Relaxed structures from a DFT study of B on C's site next to B on Si's site in SiC (P63mc)

They can include metastable forms and reference structures, such as a clean host or a free molecule. Learned potentials proposed many of the starting structures, and made any amorphous part.

A periodic cell (B2C199Si199, charge -2), relaxed in r2SCAN:
400
Lattice="15.3893 0 0 -7.6947 13.3275 0 0 0 20.1545" pbc="T T T"
Si -0.001 0.019 0.039
Si 3.067 0.007 0.01
Si 6.153 0.003 0.003
Si 9.235 0.003 0.003
Si 12.321 0.007 0.01
Si 4.606 2.664 0.008
Si 7.694 2.666 0.003
Si 10.783 2.664 0.008
Si -3.074 5.324 0.009
Si -0.001 5.322 0.008
Si 3.073 5.324 0.009
Si 6.153 5.33 0.003
Si 9.235 5.33 0.003
Si -1.54 7.994 0.003
Si 1.539 7.994 0.003
Si 4.617 7.996 0.004
Si 7.694 8 0.004
Si 10.771 7.996 0.004
Si -3.083 10.665 0.004
Si -0.001 10.663 0.003
Si 3.082 10.665 0.004
Si 6.164 10.671 0.011
Si 9.225 10.671 0.011
Si -1.518 2.647 0.052
Si 1.517 2.647 0.052
C 6.163 0 1.89
C 9.226 0 1.89
C -1.46 2.644 1.932
C 1.459 2.644 1.932
C 4.6 2.663 1.894
C 7.694 2.665 1.891
C 10.788 2.663 1.894
C -3.072 5.329 1.893
C -0.001 5.336 1.891
C 3.071 5.329 1.893
C 6.153 5.33 1.891
C 9.235 5.33 1.891
C -4.612 7.992 1.891
C -1.538 7.997 1.891
C 1.537 7.997 1.891
C 4.611 7.992 1.891
C 7.694 7.997 1.892
C -6.147 10.653 1.893
C -3.076 10.662 1.891
C -0.001 10.663 1.891
C 3.075 10.662 1.891
C 6.146 10.653 1.893
C -4.587 13.326 1.891
C 4.586 13.326 1.891
B -0.001 0.163 1.956
B -0.001 1.834 2.532
Si 3.02 1.775 2.515
Si 6.144 1.778 2.517
Si 9.244 1.778 2.517
Si 12.368 1.775 2.515
Si -1.523 4.409 2.516
Si 1.522 4.409 2.516
Si 4.607 4.438 2.517
Si 7.694 4.442 2.518
Si 10.782 4.438 2.517
Si -3.075 7.101 2.519
Si -0.001 7.101 2.518
Si 3.074 7.101 2.519
Si 6.154 7.109 2.518
Si 9.234 7.109 2.518
Si -4.622 9.775 2.517
Si -1.541 9.774 2.518
Si 1.54 9.774 2.519
Si 4.621 9.775 2.517
Si 7.694 9.788 2.516
Si -3.078 12.447 2.517
Si -0.001 12.443 2.519
Si 3.077 12.447 2.517
Si -6.169 12.469 2.518
Si 6.168 12.469 2.518
C -0.001 1.801 4.329
C 3.073 1.774 4.417
C 6.154 1.778 4.416
C 9.234 1.778 4.416
C 12.315 1.774 4.417
C -1.539 4.448 4.416
C 1.538 4.448 4.416
C 4.615 4.442 4.416
C 7.694 4.443 4.415
C 10.773 4.442 4.416
C -3.078 7.108 4.417
C -0.001 7.11 4.416
C 3.077 7.108 4.417
C 6.155 7.108 4.416
C 9.233 7.108 4.416
C -4.615 9.771 4.417
C -1.539 9.774 4.416
C 1.538 9.774 4.416
C 4.614 9.771 4.417
C 7.694 9.777 4.418
C -6.136 12.43 4.436
C -3.074 12.439 4.417
C -0.001 12.44 4.417
C 3.073 12.439 4.417
C 6.135 12.43 4.436
Si -0.001 0.032 4.968
Si 3.073 -0.001 5.036
Si 6.153 0 5.035
Si 9.235 0 5.035
Si 12.315 -0.001 5.036
Si -1.508 2.654 5.002
Si 1.507 2.654 5.002
Si 4.604 2.661 5.03
Si 7.694 2.664 5.033
Si 10.784 2.661 5.03
Si -3.071 5.327 5.032
Si -0.001 5.326 5.031
Si 3.07 5.327 5.032
Si 6.152 5.33 5.034
Si 9.236 5.33 5.034
Si -4.616 7.998 5.035
Si -1.539 7.996 5.035
Si 1.538 7.996 5.035
Si 4.615 7.998 5.035
Si 7.694 8.003 5.034
Si -6.153 10.672 5.036
Si -3.08 10.665 5.034
Si -0.001 10.663 5.035
Si 3.079 10.665 5.034
Si 6.152 10.672 5.036
C -0.001 0.007 6.905
C 3.081 0.002 6.933
C 6.156 0.001 6.929
C 9.232 0.001 6.929
C 12.307 0.002 6.933
C -1.538 2.666 6.917
C 1.536 2.666 6.917
C 4.616 2.666 6.926
C 7.694 2.666 6.927
C 10.772 2.666 6.926
C -3.078 5.331 6.927
C -0.001 5.332 6.928
C 3.077 5.331 6.927
C 6.155 5.331 6.927
C 9.233 5.331 6.927
C -4.618 7.996 6.929
C -1.54 7.997 6.928
C 1.539 7.997 6.928
C 4.617 7.996 6.929
C 7.694 7.996 6.928
C -3.078 10.663 6.928
C -0.001 10.663 6.928
C 3.077 10.663 6.928
C 6.155 10.659 6.932
C 9.233 10.659 6.932
Si 1.532 0.891 7.542
Si 13.856 0.89 7.542
Si -0.001 3.549 7.546
Si 3.071 3.55 7.547
Si 12.318 3.55 7.547
Si 7.694 11.562 7.542
Si 4.614 0.89 7.556
Si 7.694 0.889 7.556
Si 10.774 0.89 7.556
Si 6.153 3.554 7.553
Si 9.235 3.554 7.553
Si -1.539 6.218 7.554
Si 1.537 6.218 7.554
Si 4.615 6.219 7.554
Si 7.694 6.22 7.554
Si 10.774 6.219 7.554
Si -3.079 8.886 7.555
Si -0.001 8.885 7.555
Si 3.078 8.886 7.555
Si 6.156 8.887 7.556
Si 9.232 8.887 7.556
Si -4.62 11.554 7.554
Si -1.541 11.552 7.555
Si 1.539 11.552 7.555
Si 4.619 11.554 7.554
C 1.538 0.889 9.449
C 13.85 0.889 9.449
C 7.694 11.553 9.448
C 4.618 0.89 9.455
C 7.694 0.89 9.454
C 10.771 0.89 9.455
C -0.001 3.555 9.45
C 3.077 3.554 9.451
C 6.155 3.555 9.453
C 9.233 3.555 9.453
C 12.311 3.554 9.451
C -1.54 6.22 9.453
C 1.539 6.22 9.453
C 4.616 6.22 9.454
C 7.694 6.219 9.454
C 10.772 6.22 9.454
C -3.079 8.885 9.454
C -0.001 8.886 9.454
C 3.077 8.885 9.454
C 6.155 8.884 9.455
C 9.233 8.884 9.455
C -4.617 11.551 9.454
C -1.539 11.551 9.454
C 1.538 11.551 9.454
C 4.616 11.551 9.454
Si -0.001 0.002 10.07
Si 3.075 0.002 10.072
Si 6.155 0.002 10.076
Si 9.233 0.002 10.076
Si 12.313 0.002 10.072
Si -1.539 2.665 10.071
Si 1.537 2.665 10.071
Si 4.615 2.667 10.074
Si 7.694 2.667 10.075
Si 10.773 2.667 10.074
Si -3.078 5.33 10.074
Si -0.001 5.329 10.073
Si 3.077 5.33 10.074
Si 6.155 5.331 10.075
Si 9.233 5.331 10.075
Si -4.618 7.996 10.076
Si -1.54 7.996 10.075
Si 1.539 7.996 10.075
Si 4.617 7.997 10.076
Si 7.694 7.997 10.076
Si -6.158 10.664 10.072
Si -3.079 10.663 10.075
Si -0.001 10.663 10.076
Si 3.078 10.663 10.075
Si 6.157 10.664 10.072
C -0.001 0.001 11.963
C 3.077 0.001 11.964
C 6.156 0.001 11.966
C 9.233 0.001 11.966
C 12.311 0.001 11.964
C -1.54 2.666 11.963
C 1.538 2.666 11.963
C 4.616 2.667 11.966
C 7.694 2.666 11.967
C 10.772 2.667 11.966
C -3.079 5.331 11.965
C -0.001 5.332 11.964
C 3.077 5.331 11.965
C 6.155 5.331 11.967
C 9.233 5.331 11.967
C -4.617 7.996 11.966
C -1.54 7.997 11.966
C 1.538 7.997 11.966
C 4.616 7.996 11.966
C 7.694 7.996 11.967
C -6.157 10.662 11.964
C -3.078 10.662 11.966
C -0.001 10.662 11.966
C 3.077 10.662 11.966
C 6.156 10.662 11.964
Si -0.001 1.777 12.595
Si 3.076 1.778 12.597
Si 6.154 1.778 12.598
Si 9.234 1.778 12.598
Si 12.312 1.778 12.597
Si -1.539 4.442 12.596
Si 1.538 4.442 12.596
Si 4.616 4.443 12.598
Si 7.694 4.443 12.598
Si 10.773 4.443 12.598
Si -3.078 7.108 12.598
Si -0.001 7.107 12.597
Si 3.077 7.108 12.598
Si 6.155 7.108 12.598
Si 9.233 7.108 12.598
Si -4.618 9.774 12.597
Si -1.54 9.774 12.598
Si 1.539 9.774 12.598
Si 4.617 9.774 12.597
Si 7.694 9.775 12.597
Si -6.157 12.44 12.596
Si -3.079 12.44 12.596
Si -0.001 12.44 12.598
Si 3.078 12.44 12.596
Si 6.156 12.44 12.596
C -0.001 1.778 14.489
C 3.077 1.778 14.491
C 6.155 1.778 14.494
C 9.234 1.778 14.494
C 12.311 1.778 14.491
C -1.539 4.444 14.49
C 1.538 4.444 14.49
C 4.616 4.443 14.493
C 7.694 4.443 14.493
C 10.772 4.443 14.493
C -3.078 7.108 14.493
C -0.001 7.108 14.493
C 3.077 7.108 14.493
C 6.155 7.108 14.493
C 9.233 7.108 14.493
C -4.617 9.773 14.491
C -1.539 9.774 14.493
C 1.538 9.774 14.493
C 4.616 9.773 14.491
C 7.694 9.774 14.491
C -6.156 12.439 14.489
C -3.078 12.439 14.49
C -0.001 12.439 14.493
C 3.077 12.439 14.49
C 6.155 12.439 14.489
Si -0.001 0.001 15.12
Si 3.077 0 15.118
Si 6.154 0 15.118
Si 9.234 0 15.118
Si 12.311 0 15.118
Si -1.538 2.667 15.119
Si 1.537 2.667 15.119
Si 4.614 2.666 15.121
Si 7.694 2.666 15.12
Si 10.775 2.666 15.121
Si -3.077 5.33 15.121
Si -0.001 5.33 15.12
Si 3.076 5.33 15.121
Si 6.155 5.331 15.12
Si 9.234 5.331 15.12
Si -4.617 7.997 15.119
Si -1.539 7.996 15.119
Si 1.538 7.996 15.119
Si 4.616 7.997 15.119
Si 7.694 7.998 15.119
Si -6.156 10.664 15.119
Si -3.079 10.663 15.118
Si -0.001 10.662 15.118
Si 3.078 10.663 15.118
Si 6.155 10.664 15.119
C -0.001 0.002 17
C 3.079 -0.001 16.999
C 6.155 0 17.005
C 9.233 0 17.005
C 12.309 -0.001 16.999
C -1.538 2.669 16.999
C 1.537 2.669 16.999
C 4.613 2.666 17.008
C 7.694 2.666 17.006
C 10.775 2.666 17.008
C -3.078 5.329 17.008
C -0.001 5.33 17.006
C 3.076 5.329 17.008
C 6.155 5.331 17.006
C 9.233 5.331 17.006
C -4.617 7.996 17.006
C -1.539 7.996 17.006
C 1.538 7.996 17.006
C 4.616 7.996 17.006
C 7.694 7.997 17.005
C -6.155 10.662 17.001
C -3.078 10.662 17.005
C -0.001 10.662 17.006
C 3.077 10.662 17.005
C 6.154 10.662 17.001
Si 1.54 0.893 17.642
Si 4.613 0.888 17.641
Si 7.694 0.888 17.639
Si 10.775 0.888 17.641
Si 13.848 0.893 17.642
Si -0.001 3.549 17.648
Si 6.152 3.553 17.642
Si 9.236 3.553 17.642
Si -1.538 6.218 17.642
Si 1.537 6.218 17.642
Si 4.614 6.219 17.641
Si 7.694 6.22 17.64
Si 10.774 6.219 17.641
Si -3.079 8.886 17.64
Si -0.001 8.885 17.639
Si 3.078 8.886 17.64
Si 6.155 8.888 17.641
Si 9.233 8.888 17.641
Si -4.62 11.553 17.641
Si -1.541 11.551 17.639
Si 1.539 11.551 17.639
Si 4.619 11.553 17.641
Si 7.694 11.554 17.645
Si 3.069 3.55 17.651
Si 12.319 3.55 17.651
C 1.549 0.896 19.509
C 4.618 0.888 19.531
C 7.694 0.889 19.531
C 10.77 0.888 19.531
C 13.839 0.896 19.509
C 3.066 3.55 19.544
C 12.322 3.55 19.544
C -0.001 3.552 19.534
C 6.153 3.553 19.534
C 9.235 3.553 19.534
C -1.539 6.22 19.533
C 1.538 6.22 19.533
C 4.614 6.218 19.533
C 7.694 6.219 19.533
C 10.774 6.218 19.533
C -3.078 8.886 19.532
C -0.001 8.886 19.532
C 3.077 8.886 19.532
C 6.154 8.885 19.532
C 9.234 8.885 19.532
C 7.694 11.548 19.521
C -4.618 11.552 19.532
C -1.539 11.551 19.532
C 1.538 11.551 19.532
C 4.617 11.552 19.532
